Relaxed surfaces of MgIr6Si4 (P-6m2)

Miller indices refer to the conventional cell with roughly a = 6.9 Å, c = 3.8 Å. A slab's termination, or an adsorbate's site, needn't be the most stable one. Unless it was free, the lattice is the bulk crystal's, which may come from another functional.

A (20-21) slab (30 Ir, 5 Mg and 20 Si atoms), relaxed in r2SCAN with the first 16 atoms held:
55
Lattice="7.015 0 0 3.5075 9.5825 0 0 0 25.1483" pbc="T T F"
Si 4.973 7.911 10.555
Si 9.057 7.911 10.555
Si 7.015 2.803 10.941
Si 3.507 4.447 11.858
Ir 3.507 1.942 11.991
Ir 3.507 8.858 12.322
Ir 4.972 6.416 12.379
Ir 9.058 6.416 12.379
Mg 7.015 8.597 12.641
Ir 1.396 3.674 12.801
Ir 5.618 3.674 12.801
Si 1.466 1.194 12.904
Si 5.549 1.194 12.904
Si 7.015 5.669 13.29
Si 3.507 7.313 14.207
Ir 3.507 4.808 14.34
Si 7.015 8.34 7.277
Ir 7.015 5.917 7.579
Ir 2.139 0.742 7.741
Ir 4.876 0.742 7.741
Ir 3.507 3.167 7.705
Mg 7.015 2.985 7.92
Si 2.127 5.085 8.09
Si 4.888 5.085 8.09
Ir 4.875 7.577 8.247
Ir 9.155 7.577 8.247
Si 7.015 0.035 8.371
Si 3.507 1.619 9.527
Ir 7.015 8.737 9.702
Ir 2.032 3.566 10.018
Ir 4.983 3.566 10.018
Ir 3.507 5.958 9.986
Mg 7.015 5.76 10.262
Ir 1.38 0.806 10.468
Ir 5.635 0.806 10.468
Ir 7.015 2.126 14.664
Ir 4.951 9.291 14.724
Ir 9.079 9.291 14.724
Mg 3.507 1.905 14.96
Ir 5.619 6.528 15.117
Ir 8.411 6.528 15.117
Si 5.556 4.076 15.271
Si 8.474 4.076 15.271
Si 7.015 8.539 15.644
Si 7.015 0.686 16.693
Ir 3.507 7.647 16.684
Ir 1.449 2.686 17.122
Ir 5.566 2.686 17.122
Ir 7.015 5.064 17.067
Mg 3.507 4.763 17.204
Ir 5.624 9.42 17.386
Ir 8.406 9.42 17.386
Si 5.631 7.026 17.51
Si 8.399 7.026 17.51
Si 3.507 1.781 17.78

A (10-11) slab (24 Ir, 4 Mg and 16 Si atoms), relaxed in r2SCAN with the first 16 atoms held:
44
Lattice="7.015 0 0 3.5075 7.116 0 0 0 26.6202" pbc="T T F"
Si 3.507 2.13 11.025
Ir 1.396 1.089 11.659
Ir 5.618 1.089 11.659
Ir 2.043 3.816 12.166
Ir 4.972 3.816 12.166
Si 7.015 2.81 12.78
Ir 3.507 6.14 12.919
Mg 7.015 5.788 13.133
Ir 3.507 1.651 13.487
Si 1.466 0.643 14.101
Si 5.549 0.643 14.101
Si 3.507 4.059 14.188
Ir 5.618 3.019 14.823
Ir 8.411 3.019 14.823
Ir 4.972 5.746 15.329
Ir 9.058 5.746 15.329
Ir 7.015 4.986 7.427
Si 5.093 3.906 7.91
Si 8.937 3.906 7.91
Si 3.507 0.146 7.96
Ir 4.874 6.263 8.652
Ir 9.156 6.263 8.652
Ir 2.095 1.856 8.96
Ir 4.92 1.856 8.96
Si 7.015 0.976 9.476
Ir 3.507 4.151 9.707
Mg 7.015 3.869 10.064
Ir 7.015 6.854 10.395
Si 4.952 5.828 10.96
Si 9.078 5.828 10.96
Ir 7.015 0.904 15.998
Si 7.015 4.76 15.976
Mg 3.507 0.587 16.247
Ir 3.507 3.618 16.672
Si 1.489 2.549 17.216
Si 5.526 2.549 17.216
Si 3.507 5.984 17.452
Ir 5.637 4.952 17.973
Ir 8.393 4.952 17.973
Ir 1.473 0.569 18.448
Ir 5.542 0.569 18.448
Ir 7.015 2.819 18.945
Si 7.015 6.688 18.928
Mg 3.507 2.379 19.117

A (21-30) slab (60 Ir, 10 Mg and 40 Si atoms), relaxed in r2SCAN with the first 38 atoms held:
110
Lattice="7.4106 0 0 0 18.5599 0 0 0 25.801" pbc="T T F"
Ir 0 10.876 10.838
Ir 3.705 10.876 10.838
Si 1.853 6.411 11.04
Si 5.558 6.411 11.04
Ir 1.853 17.569 10.972
Ir 5.558 17.569 10.972
Ir 0 4.775 11.285
Ir 3.705 4.775 11.285
Si 0 15.908 11.292
Si 3.705 15.908 11.292
Ir 0 13.515 11.752
Ir 3.705 13.515 11.752
Ir 1.853 2.87 12.31
Ir 5.558 2.87 12.31
Si 1.853 10.27 12.377
Si 5.558 10.27 12.377
Si 1.853 0.554 12.754
Si 5.558 0.554 12.754
Mg 0 7.954 12.823
Mg 3.705 7.954 12.823
Ir 1.853 15.355 12.89
Ir 5.558 15.355 12.89
Ir 0 17.504 13.134
Ir 3.705 17.504 13.134
Ir 1.853 5.638 13.268
Ir 5.558 5.638 13.268
Si 1.853 13.039 13.336
Si 5.558 13.039 13.336
Si 0 3.977 13.588
Si 3.705 3.977 13.588
Ir 0 11.404 13.581
Ir 3.705 11.404 13.581
Ir 0 1.583 14.049
Ir 3.705 1.583 14.049
Ir 1.853 9.499 14.606
Ir 5.558 9.499 14.606
Si 1.853 16.898 14.673
Si 5.558 16.898 14.673
Ir 1.809 8.189 7.856
Ir 5.601 8.189 7.856
Si 1.824 15.901 7.872
Si 5.587 15.901 7.872
Ir 0 1.165 8.171
Si 1.836 5.858 8.184
Si 5.574 5.858 8.184
Ir 2.365 2.176 8.361
Ir 5.045 2.176 8.361
Mg 0 13.089 8.521
Mg 3.705 13.174 8.548
Ir 0 3.903 8.586
Ir 3.705 4.42 8.56
Ir 1.883 10.949 8.728
Ir 5.528 10.949 8.728
Si 1.97 18.439 8.748
Si 5.441 18.439 8.748
Si 3.705 9.341 8.792
Si 0 9.38 8.829
Ir 0 16.911 8.944
Ir 3.705 16.72 8.976
Ir 0 6.796 9.445
Ir 3.705 6.976 9.555
Ir 1.803 14.827 9.985
Ir 5.608 14.827 9.985
Si 1.87 3.618 10.089
Si 5.541 3.618 10.089
Si 1.853 12.473 10.515
Si 5.558 12.473 10.515
Mg 3.705 1.294 10.63
Ir 1.809 8.742 10.585
Ir 5.602 8.742 10.585
Mg 0 1.287 10.739
Si 1.842 7.173 15.046
Si 5.569 7.173 15.046
Mg 0 14.586 15.1
Mg 3.705 14.524 15.24
Ir 1.858 3.417 15.265
Ir 5.553 3.417 15.265
Ir 0 5.569 15.382
Ir 3.705 5.569 15.364
Ir 1.85 12.277 15.547
Ir 5.561 12.277 15.547
Si 1.914 1.088 15.622
Si 5.497 1.088 15.622
Ir 3.705 17.923 15.814
Ir 0 18.18 15.845
Si 0 10.551 15.895
Si 3.705 10.554 15.86
Ir 0 8.207 16.315
Ir 3.705 8.172 16.272
Ir 1.513 16.159 16.958
Ir 5.898 16.159 16.958
Si 1.83 4.967 17.072
Si 5.58 4.967 17.072
Mg 0 2.532 17.21
Mg 3.705 2.726 17.407
Ir 1.907 10.085 17.388
Ir 5.504 10.085 17.388
Si 1.665 13.835 17.367
Si 5.746 13.835 17.367
Ir 3.705 12.246 17.527
Ir 0 12.211 17.571
Ir 2.038 0.314 17.812
Ir 5.373 0.314 17.812
Si 1.854 7.758 17.926
Si 5.556 7.758 17.926
Ir 3.705 6.048 18.019
Ir 3.705 14.866 17.964
Ir 0 6.094 18.065
Si 3.705 17.181 18.115
Si 0 17.696 18.182

A (21-31) slab (36 Ir, 6 Mg and 24 Si atoms), relaxed in r2SCAN with the first 25 atoms held:
66
Lattice="7.9334 0 0 0.3597 10.198 0 0 0 26.0401" pbc="T T F"
Si 4.326 5.174 10.949
Ir 7.428 3.049 11.064
Ir 2.226 3.855 11.073
Si 1.3 1.58 11.443
Ir 7.864 7.741 11.386
Mg 6.563 0.328 11.983
Ir 6.427 5.438 12.248
Ir 4.25 9.274 12.523
Ir 3.461 1.89 12.627
Si 5.622 3.112 12.58
Si 2.09 8.004 12.633
Si 6.057 7.806 12.9
Ir 1.225 5.681 13.015
Ir 3.957 6.486 13.025
Ir 1.301 0.175 13.337
Si 3.031 4.212 13.395
Mg 0.36 2.96 13.934
Ir 8.157 8.07 14.199
Ir 5.621 1.708 14.474
Si 7.353 5.744 14.532
Si 3.461 0.438 14.585
Ir 5.192 4.521 14.579
Si 7.428 0.239 14.852
Ir 2.956 8.312 14.967
Ir 5.687 9.118 14.977
Ir 4.438 2.612 7.685
Ir 4.728 8.503 7.711
Si 6.211 6.807 7.824
Mg 3.428 5.287 8.243
Ir 2.927 0.351 8.557
Si 6.559 2.677 8.712
Ir 0.68 4.062 8.679
Ir 0.45 6.859 8.723
Si 2.575 8.137 8.664
Si 2.478 2.65 8.887
Ir 5.629 0.322 9.029
Ir 0.427 1.194 9.232
Ir 6.092 5.049 9.356
Si 7.871 9.118 9.363
Mg 5.157 7.896 10.225
Ir 4.697 2.785 10.363
Si 3.901 0.489 10.649
Ir 2.537 6.656 10.585
Si 0.35 5.397 10.652
Ir 2.051 9.443 10.704
Ir 3.034 2.794 15.291
Si 4.775 6.822 15.404
Mg 2.092 5.511 15.93
Ir 1.61 0.501 16.085
Ir 7.306 4.364 16.419
Si 1.18 8.265 16.427
Si 5.199 3.093 16.624
Ir 6.886 7.226 16.569
Ir 7.091 1.582 16.813
Si 1.191 2.838 16.855
Ir 4.331 0.728 16.958
Si 6.598 9.578 17.312
Ir 4.837 5.469 17.394
Mg 3.747 8.278 17.689
Ir 3.252 3.139 18.023
Si 2.378 0.955 18.34
Ir 0.909 9.588 18.287
Si 7.013 5.733 18.41
Ir 1.232 7 18.38
Ir 0.891 4.315 18.691
Si 2.938 5.45 18.722

A (10-11) slab (48 Ir, 8 Mg and 32 Si atoms), relaxed in r2SCAN with the first 36 atoms held:
88
Lattice="7.9334 0 0 1.7306 12.5843 0 0 0 26.9735" pbc="T T F"
Si 2.596 3.556 11.291
Si 1.3 6.185 11.291
Si 7.428 9.848 11.291
Si 6.132 12.477 11.291
Si 6.563 3.235 11.378
Si 3.461 9.527 11.378
Ir 6.563 0.881 12.012
Ir 4.696 4.668 12.012
Ir 3.461 7.173 12.012
Ir 1.595 10.96 12.012
Ir 0.789 2.667 12.519
Ir 7.428 5.294 12.519
Ir 5.621 8.959 12.519
Ir 4.326 11.586 12.519
Si 0.79 0.39 13.133
Si 5.622 6.682 13.133
Ir 2.226 5.008 13.272
Ir 7.058 11.3 13.272
Mg 3.461 1.706 13.487
Mg 8.293 7.998 13.487
Ir 6.133 3.023 13.84
Ir 3.032 9.315 13.84
Si 6.132 0.746 14.455
Si 8.293 4.088 14.541
Si 4.326 4.409 14.455
Si 3.031 7.038 14.455
Si 5.192 10.38 14.541
Si 9.158 10.701 14.455
Ir 0.36 1.734 15.176
Ir 6.427 5.521 15.176
Ir 5.192 8.026 15.176
Ir 3.325 11.813 15.176
Ir 2.52 3.52 15.683
Ir 1.225 6.147 15.683
Ir 7.352 9.812 15.683
Ir 6.057 12.439 15.683
Mg 0.216 0.108 7.534
Ir 2.691 1.327 7.688
Ir 7.55 7.63 7.747
Si 0.945 2.649 8.23
Si 7.46 5.429 8.248
Si 4.402 11.727 8.245
Si 4.771 2.358 8.295
Si 1.654 8.629 8.303
Si 5.751 8.894 8.265
Ir 4.84 0.001 8.958
Ir 2.954 3.82 8.984
Ir 1.723 6.288 8.989
Ir 7.761 10.138 8.965
Ir 6.948 1.816 9.239
Ir 2.565 10.689 9.228
Ir 5.692 4.379 9.31
Ir 3.832 8.14 9.307
Si 3.955 5.861 9.837
Si 8.761 12.137 9.944
Ir 8.37 4.112 10.059
Ir 5.262 10.429 10.066
Mg 1.771 0.88 10.425
Mg 6.55 7.132 10.404
Ir 4.433 2.178 10.726
Ir 1.324 8.481 10.728
Si 2.541 1.248 16.313
Si 7.36 7.542 16.318
Ir 8.753 12.136 16.347
Ir 3.923 5.842 16.351
Mg 5.23 2.584 16.639
Mg 2.053 8.83 16.603
Ir 7.914 3.902 16.995
Ir 4.798 10.187 17.03
Si 4.713 7.904 17.544
Si 2.935 11.506 17.544
Si 7.824 1.671 17.649
Si 6.091 5.189 17.651
Si 2.087 4.931 17.803
Si 6.917 11.241 17.795
Ir 3.315 0.113 18.329
Ir 2.137 2.551 18.281
Ir 8.164 6.422 18.284
Ir 6.936 8.87 18.327
Ir 6.055 0.665 18.779
Ir 4.219 4.398 18.78
Ir 2.958 7.018 18.802
Ir 9.094 10.656 18.804
Ir 0.813 0.33 19.286
Si 4.311 2.123 19.278
Ir 5.591 6.739 19.291
Si 1.166 8.398 19.298
Mg 3.69 9.634 19.465

A (30-31) slab (36 Ir, 6 Mg and 24 Si atoms), relaxed in r2SCAN with the first 28 atoms held:
66
Lattice="7.015 0 0 3.5075 12.6678 0 0 0 24.8359" pbc="T T F"
Si 4.973 11.945 10.568
Si 9.057 11.945 10.568
Si 3.507 5.532 10.714
Mg 7.015 9.754 10.714
Ir 4.972 7.563 10.861
Ir 9.058 7.563 10.861
Ir 3.507 3.095 11.309
Ir 1.396 4.947 11.783
Ir 5.618 4.947 11.783
Si 7.015 6.998 11.894
Ir 7.015 0.536 12.129
Si 1.466 2.529 12.345
Si 5.549 2.529 12.345
Mg 3.507 0.338 12.491
Si 3.507 8.783 12.491
Ir 4.972 10.814 12.638
Ir 9.058 10.814 12.638
Ir 3.507 6.346 13.086
Ir 5.618 8.199 13.56
Ir 8.411 8.199 13.56
Si 7.015 10.249 13.671
Ir 7.015 3.787 13.906
Si 5.549 5.78 14.122
Si 8.481 5.78 14.122
Mg 3.507 3.589 14.268
Si 3.507 12.035 14.268
Ir 1.464 1.398 14.415
Ir 5.551 1.398 14.415
Si 7.015 11.724 7.3
Ir 2.119 1.092 7.426
Ir 4.896 1.092 7.426
Mg 7.015 3.108 7.483
Ir 7.015 9.403 8.033
Si 7.015 0.485 8.208
Ir 4.886 11.161 8.37
Ir 9.144 11.162 8.37
Ir 3.505 6.712 8.668
Si 4.888 8.68 8.683
Si 9.142 8.682 8.684
Mg 7.023 6.601 8.812
Si 3.508 2.406 8.864
Ir 2.068 4.329 9.052
Ir 4.947 4.329 9.052
Ir 7.015 12.61 9.602
Ir 1.373 1.7 10.052
Ir 5.642 1.7 10.052
Si 7.015 3.79 10.097
Ir 3.508 9.913 10.376
Ir 3.507 9.518 14.922
Ir 5.604 11.431 15.277
Ir 8.426 11.431 15.277
Si 3.508 0.794 15.462
Ir 7.015 7.06 15.676
Mg 3.507 6.793 15.907
Si 5.598 9.042 15.958
Si 8.432 9.042 15.958
Si 7.015 2.712 16.166
Ir 1.45 4.751 16.204
Ir 5.565 4.751 16.204
Ir 7.015 0.245 16.582
Ir 2.14 2.029 16.983
Ir 4.875 2.029 16.983
Si 3.508 4.026 17.057
Ir 7.015 10.522 17.422
Si 5.565 12.378 17.588
Si 8.465 12.378 17.588

A (10-10) slab (12 Ir, 2 Mg and 8 Si atoms), relaxed in r2SCAN with the first 8 atoms held:
22
Lattice="3.7053 0 0 0 7.015 0 0 0 26.0578" pbc="T T F"
Ir 1.853 3.507 10.876
Si 1.853 1.466 12.056
Si 1.853 5.549 12.056
Ir 0 0 12.823
Mg 0 3.507 13.235
Ir 1.853 1.464 14.415
Ir 1.853 5.551 14.415
Si 0 0 15.26
Mg 0 0 7.531
Ir 1.853 2.039 8.408
Ir 1.853 4.976 8.408
Si 0 3.507 9.003
Si 1.853 0 9.605
Ir 0 1.406 10.434
Ir 0 5.609 10.434
Si 1.853 3.507 15.606
Ir 0 2.111 16.432
Ir 0 4.904 16.432
Ir 1.853 0 16.947
Si 1.853 2.031 18.165
Si 1.853 4.984 18.165
Ir 0 3.507 18.771

A (11-21) slab (30 Ir, 5 Mg and 20 Si atoms), relaxed in r2SCAN with the first 22 atoms held:
55
Lattice="7.9334 0 0 -1.3709 7.8141 0 0 0 26.2522" pbc="T T F"
Ir 7.428 1.232 11.03
Si -0.071 7.529 11.031
Ir 2.226 2.009 11.24
Si 0.36 3.577 11.24
Mg 5.192 6.182 11.24
Si 4.326 3.318 11.45
Ir 2.52 4.835 11.45
Ir 2.09 7.533 12.254
Si 5.622 0.914 12.514
Ir -0.07 5.695 12.514
Ir 6.427 3.25 12.773
Si 3.031 1.775 13.578
Ir 1.225 3.293 13.577
Mg 0.36 0.428 13.788
Ir 3.957 4.07 13.788
Si 2.09 5.638 13.788
Si 6.057 5.379 13.997
Ir 4.25 6.895 13.998
Ir 5.192 1.779 14.802
Si 7.353 2.975 15.061
Ir 1.661 7.756 15.061
Ir 0.224 5.31 15.321
Ir 6.415 3.513 7.351
Si 0.517 4.825 7.47
Ir 4.545 1.535 7.583
Ir 1.744 6.902 7.843
Mg 3.51 4.189 8.418
Si 6.117 5.527 8.471
Ir 4.341 7.007 8.511
Si 6.638 1.496 8.673
Si 2.563 1.31 8.766
Ir -0.843 7.76 8.783
Ir 0.784 2.837 8.855
Ir 0.371 5.481 9.767
Ir 6.152 3.662 10.023
Si 2.561 6.65 9.994
Ir 4.696 1.197 10.274
Ir 2.959 5.339 16.08
Si 4.788 3.815 16.162
Ir 5.669 6.112 16.249
Mg 2.037 2.519 16.325
Si 3.803 7.719 16.338
Ir 7.336 1.135 16.507
Si -0.131 7.389 16.539
Ir 6.93 3.929 17.452
Si 1.164 5.09 17.667
Ir 4.851 2.034 17.767
Ir 2.049 7.299 17.912
Si 6.496 5.97 18.585
Ir 4.664 7.4 18.56
Ir 0.902 0.283 18.719
Mg 3.711 4.65 18.687
Si 7.061 1.898 18.808
Ir 1.254 3.102 18.905
Si 2.943 1.582 19.006
